Relaxed surfaces of Bi3SbTe6 (R-3m)

Miller indices refer to the conventional cell with roughly a = 8.9 Å, c = 33.0 Å. A slab's termination, or an adsorbate's site, needn't be the most stable one. Unless it was free, the lattice is the bulk crystal's, which may come from another functional.

A (0001) slab (12 Bi, 4 Sb and 24 Te atoms), relaxed in r2SCAN+rVV10 with the first 24 atoms held:
40
Lattice="8.7367 0 0 -4.3684 7.5662 0 0 0 32.4655" pbc="T T F"
Te 2.184 1.261 11.012
Te 6.553 1.261 11.012
Te 0 5.044 11.012
Te 4.368 5.044 11.012
Sb 0 0 13.012
Bi 4.368 0.012 13.044
Bi 2.195 3.777 13.044
Bi 6.542 3.777 13.044
Te 0 2.451 14.726
Te -2.246 6.341 14.726
Te 2.246 6.341 14.726
Te 4.368 2.522 14.793
Te 2.122 1.225 17.74
Te 6.614 1.225 17.74
Te 0 5.044 17.672
Te 4.368 5.116 17.74
Bi -2.174 3.789 19.421
Bi 2.174 3.789 19.421
Bi 0 7.554 19.421
Sb 0 0 19.453
Te 0 2.522 21.454
Te 4.368 2.522 21.454
Te -2.184 6.305 21.454
Te 2.184 6.305 21.454
Te 0 0 7.248
Te 4.368 0.078 7.298
Te 2.252 3.744 7.298
Te 6.485 3.744 7.298
Bi 0 2.511 8.976
Sb 4.368 2.522 9.006
Bi -2.194 6.311 8.976
Bi 2.194 6.311 8.976
Bi 2.174 1.255 23.49
Bi 6.562 1.255 23.49
Sb 0 5.044 23.459
Bi 4.368 5.056 23.49
Te 0 0 25.218
Te -2.117 3.822 25.168
Te 2.117 3.822 25.168
Te 0 7.488 25.168

A (0001) slab with N added as an adsorbate (6 Bi, 1 N, 2 Sb and 12 Te atoms), relaxed in RPBE with the first 12 atoms held:
21
Lattice="8.7367 0 0 -4.3684 7.5662 0 0 0 22.1258" pbc="T T F"
Te 0 0 5.926
Te 4.368 0.078 5.978
Te 2.252 3.744 5.978
Te 6.485 3.744 5.978
Bi 0 2.511 7.711
Sb 4.368 2.522 7.741
Bi -2.194 6.311 7.711
Bi 2.194 6.311 7.711
Te 2.184 1.261 9.813
Te 6.553 1.261 9.813
Te 0 5.044 9.813
Te 4.368 5.044 9.813
Sb 0.167 0.17 11.905
Bi 2.108 3.608 11.891
Bi 0.134 7.536 11.939
Bi 6.435 3.866 11.997
N 0.697 2.004 12.86
Te -2.21 6.379 13.649
Te 4.317 2.524 13.698
Te 2.316 6.39 13.651
Te -0.549 2.752 14.281

A (0001) slab with N added as an adsorbate (6 Bi, 1 N, 2 Sb and 12 Te atoms, net moment 1 μB), relaxed in RPBE with the first 12 atoms held:
21
Lattice="8.7367 0 0 -4.3684 7.5662 0 0 0 22.1258" pbc="T T F"
Te 0 0 5.926
Te 4.368 0.078 5.978
Te 2.252 3.744 5.978
Te 6.485 3.744 5.978
Bi 0 2.511 7.711
Sb 4.368 2.522 7.741
Bi -2.194 6.311 7.711
Bi 2.194 6.311 7.711
Te 2.184 1.261 9.813
Te 6.553 1.261 9.813
Te 0 5.044 9.813
Te 4.368 5.044 9.813
Sb 0.189 0.169 11.918
Bi 2.113 3.629 11.894
Bi 0.132 7.533 11.94
Bi 6.429 3.845 11.95
N 0.702 2.007 12.891
Te 4.325 2.521 13.691
Te -2.199 6.357 13.652
Te 2.306 6.365 13.65
Te -0.627 2.688 14.274

A (0001) slab with N added as an adsorbate (6 Bi, 1 N, 2 Sb and 12 Te atoms, net moment 1 μB), relaxed in RPBE with the first 12 atoms held:
21
Lattice="8.7367 0 0 -4.3684 7.5662 0 0 0 22.1258" pbc="T T F"
Te 0 0 5.926
Te 4.368 0.078 5.978
Te 2.252 3.744 5.978
Te 6.485 3.744 5.978
Bi 0 2.511 7.711
Sb 4.368 2.522 7.741
Bi -2.194 6.311 7.711
Bi 2.194 6.311 7.711
Te 2.184 1.261 9.813
Te 6.553 1.261 9.813
Te 0 5.044 9.813
Te 4.368 5.044 9.813
Sb 0.132 0.076 11.901
Bi 6.444 3.72 11.916
Bi 2.078 3.909 11.934
Bi 0.057 7.412 11.934
N 1.407 5.856 13.037
Te -0.004 2.46 13.642
Te -2.24 6.332 13.642
Te 4.338 2.505 13.696
Te 2.821 6.673 14.229

A (0001) slab with N added as an adsorbate (6 Bi, 1 N, 2 Sb and 12 Te atoms, net moment 0.5 μB), relaxed in RPBE with the first 12 atoms held:
21
Lattice="8.7367 0 0 -4.3684 7.5662 0 0 0 22.1258" pbc="T T F"
Te 0 0 5.926
Te 4.368 0.078 5.978
Te 2.252 3.744 5.978
Te 6.485 3.744 5.978
Bi 0 2.511 7.711
Sb 4.368 2.522 7.741
Bi -2.194 6.311 7.711
Bi 2.194 6.311 7.711
Te 2.184 1.261 9.813
Te 6.553 1.261 9.813
Te 0 5.044 9.813
Te 4.368 5.044 9.813
Bi 4.432 0.01 11.814
Bi 6.578 3.727 11.817
Bi 2.229 3.756 11.865
Sb -4.351 7.552 12.327
Te 4.389 2.507 13.643
Te -0.039 2.592 13.7
Te 2.101 6.293 13.702
Te -1.65 5.997 14.024
N -3.366 6.98 14.041

A (0001) slab with N added as an adsorbate (6 Bi, 1 N, 2 Sb and 12 Te atoms, net moment 0.5 μB), relaxed in RPBE with the first 12 atoms held:
21
Lattice="8.7367 0 0 -4.3684 7.5662 0 0 0 22.1258" pbc="T T F"
Te 0 0 5.926
Te 4.368 0.078 5.978
Te 2.252 3.744 5.978
Te 6.485 3.744 5.978
Bi 0 2.511 7.711
Sb 4.368 2.522 7.741
Bi -2.194 6.311 7.711
Bi 2.194 6.311 7.711
Te 2.184 1.261 9.813
Te 6.553 1.261 9.813
Te 0 5.044 9.813
Te 4.368 5.044 9.813
Sb -0.006 0.084 11.838
Bi 4.404 0.078 11.822
Bi 2.207 3.831 11.875
Bi -2.195 3.807 12.153
Te 2.249 6.381 13.598
Te 0.063 2.409 13.651
Te 4.306 2.458 13.711
N -2.185 4.964 14.025
Te -2.253 6.929 13.995

A (0001) slab with N added as an adsorbate (6 Bi, 1 N, 2 Sb and 12 Te atoms), relaxed in RPBE with the first 12 atoms held:
21
Lattice="8.7367 0 0 -4.3684 7.5662 0 0 0 22.1258" pbc="T T F"
Te 0 0 5.926
Te 4.368 0.078 5.978
Te 2.252 3.744 5.978
Te 6.485 3.744 5.978
Bi 0 2.511 7.711
Sb 4.368 2.522 7.741
Bi -2.194 6.311 7.711
Bi 2.194 6.311 7.711
Te 2.184 1.261 9.813
Te 6.553 1.261 9.813
Te 0 5.044 9.813
Te 4.368 5.044 9.813
Sb 4.221 7.48 11.704
Bi 4.362 0.021 11.902
Bi 2.199 3.764 11.901
Bi -2.062 3.851 12.169
N 0.709 0.395 13.569
Te 2.138 6.277 13.576
Te 4.421 2.552 13.713
Te 0.257 2.5 13.921
Te -2.063 6.532 13.927

A (0001) slab (6 Bi, 2 Sb and 12 Te atoms), relaxed in RPBE with the first 12 atoms held:
20
Lattice="8.7367 0 0 -4.3684 7.5662 0 0 0 22.1258" pbc="T T F"
Te 0 0 5.926
Te 4.368 0.078 5.978
Te 2.252 3.744 5.978
Te 6.485 3.744 5.978
Bi 0 2.511 7.711
Sb 4.368 2.522 7.741
Bi -2.194 6.311 7.711
Bi 2.194 6.311 7.711
Te 2.184 1.261 9.813
Te 6.553 1.261 9.813
Te 0 5.044 9.813
Te 4.368 5.044 9.813
Sb -0.002 0.002 11.906
Bi 4.363 0.014 11.9
Bi 2.206 3.782 11.919
Bi 6.549 3.78 11.893
Te 0.004 2.457 13.641
Te -2.236 6.333 13.633
Te 2.249 6.348 13.637
Te 4.386 2.525 13.68

A (0001) slab with H added as an adsorbate (6 Bi, 1 H, 2 Sb and 12 Te atoms, net moment 0.5 μB), relaxed in RPBE with the first 12 atoms held:
21
Lattice="8.7367 0 0 -4.3684 7.5662 0 0 0 22.1258" pbc="T T F"
Te 0 0 5.926
Te 4.368 0.078 5.978
Te 2.252 3.744 5.978
Te 6.485 3.744 5.978
Bi 0 2.511 7.711
Sb 4.368 2.522 7.741
Bi -2.194 6.311 7.711
Bi 2.194 6.311 7.711
Te 2.184 1.261 9.813
Te 6.553 1.261 9.813
Te 0 5.044 9.813
Te 4.368 5.044 9.813
Sb 8.644 0.045 11.796
Bi -2.142 3.74 11.935
Bi 2.218 3.757 11.872
Bi 0.057 7.542 11.937
H -3.078 6.818 13.144
Te 0.022 2.381 13.604
Te 2.311 6.341 13.607
Te 4.372 2.513 13.686
Te -1.658 5.995 13.98

A (0001) slab with H added as an adsorbate (6 Bi, 1 H, 2 Sb and 12 Te atoms), relaxed in RPBE with the first 12 atoms held:
21
Lattice="8.7367 0 0 -4.3684 7.5662 0 0 0 22.1258" pbc="T T F"
Te 0 0 5.926
Te 4.368 0.078 5.978
Te 2.252 3.744 5.978
Te 6.485 3.744 5.978
Bi 0 2.511 7.711
Sb 4.368 2.522 7.741
Bi -2.194 6.311 7.711
Bi 2.194 6.311 7.711
Te 2.184 1.261 9.813
Te 6.553 1.261 9.813
Te 0 5.044 9.813
Te 4.368 5.044 9.813
Bi 6.478 3.74 11.722
Bi 4.435 0.057 11.796
Bi 2.267 3.812 11.796
Te 4.343 2.507 13.625
Sb 0.368 0.213 13.809
Te 2.246 6.341 13.785
Te -0.12 3.154 13.899
Te -1.697 5.885 13.899
H 0.318 0.183 15.542

A (0001) slab with H added as an adsorbate (6 Bi, 1 H, 2 Sb and 12 Te atoms), relaxed in RPBE with the first 12 atoms held:
21
Lattice="8.7367 0 0 -4.3684 7.5662 0 0 0 22.1258" pbc="T T F"
Te 0 0 5.926
Te 4.368 0.078 5.978
Te 2.252 3.744 5.978
Te 6.485 3.744 5.978
Bi 0 2.511 7.711
Sb 4.368 2.522 7.741
Bi -2.194 6.311 7.711
Bi 2.194 6.311 7.711
Te 2.184 1.261 9.813
Te 6.553 1.261 9.813
Te 0 5.044 9.813
Te 4.368 5.044 9.813
Bi 4.392 0.021 11.828
Sb 8.688 0.012 11.869
Bi 6.526 3.749 11.91
Bi 2.185 3.776 11.899
Te -0.013 2.444 13.623
Te 2.181 6.361 13.593
Te 4.352 2.47 13.655
Te -2.429 6.229 13.831
H 4.919 5.432 14.468

A (0001) slab with H added as an adsorbate (6 Bi, 1 H, 2 Sb and 12 Te atoms, net moment 1 μB), relaxed in RPBE with the first 12 atoms held:
21
Lattice="8.7367 0 0 -4.3684 7.5662 0 0 0 22.1258" pbc="T T F"
Te 0 0 5.926
Te 4.368 0.078 5.978
Te 2.252 3.744 5.978
Te 6.485 3.744 5.978
Bi 0 2.511 7.711
Sb 4.368 2.522 7.741
Bi -2.194 6.311 7.711
Bi 2.194 6.311 7.711
Te 2.184 1.261 9.813
Te 6.553 1.261 9.813
Te 0 5.044 9.813
Te 4.368 5.044 9.813
Bi 4.389 0.017 11.868
Sb 8.681 0.005 11.895
Bi 6.519 3.75 11.913
Bi 2.179 3.763 11.88
Te -0.017 2.448 13.637
Te 2.184 6.343 13.613
Te 4.346 2.474 13.656
Te -2.47 6.214 13.875
H 4.911 5.448 14.613

A (0001) slab with H added as an adsorbate (6 Bi, 1 H, 2 Sb and 12 Te atoms), relaxed in RPBE with the first 12 atoms held:
21
Lattice="8.7367 0 0 -4.3684 7.5662 0 0 0 22.1258" pbc="T T F"
Te 0 0 5.926
Te 4.368 0.078 5.978
Te 2.252 3.744 5.978
Te 6.485 3.744 5.978
Bi 0 2.511 7.711
Sb 4.368 2.522 7.741
Bi -2.194 6.311 7.711
Bi 2.194 6.311 7.711
Te 2.184 1.261 9.813
Te 6.553 1.261 9.813
Te 0 5.044 9.813
Te 4.368 5.044 9.813
Sb -4.294 7.526 11.657
Bi 4.285 0.041 11.774
Bi 6.475 3.836 11.772
Te -2.229 6.332 13.556
Bi 1.852 3.973 13.714
Te -0.474 2.039 13.815
Te 4.401 2.502 13.777
Te 2.367 6.955 13.815
H 1.894 3.947 15.538

A (0001) slab with H added as an adsorbate (6 Bi, 1 H, 2 Sb and 12 Te atoms, net moment 1 μB), relaxed in RPBE with the first 12 atoms held:
21
Lattice="8.7367 0 0 -4.3684 7.5662 0 0 0 22.1258" pbc="T T F"
Te 0 0 5.926
Te 4.368 0.078 5.978
Te 2.252 3.744 5.978
Te 6.485 3.744 5.978
Bi 0 2.511 7.711
Sb 4.368 2.522 7.741
Bi -2.194 6.311 7.711
Bi 2.194 6.311 7.711
Te 2.184 1.261 9.813
Te 6.553 1.261 9.813
Te 0 5.044 9.813
Te 4.368 5.044 9.813
Bi 2.193 3.777 11.843
Bi -2.149 3.766 11.928
Bi 0.032 7.543 11.926
Sb -4.352 7.556 11.852
Te 0.073 2.458 13.601
Te -2.234 6.333 13.626
Te 2.275 6.273 13.601
Te 4.638 2.366 13.979
H 5.952 1.602 14.771
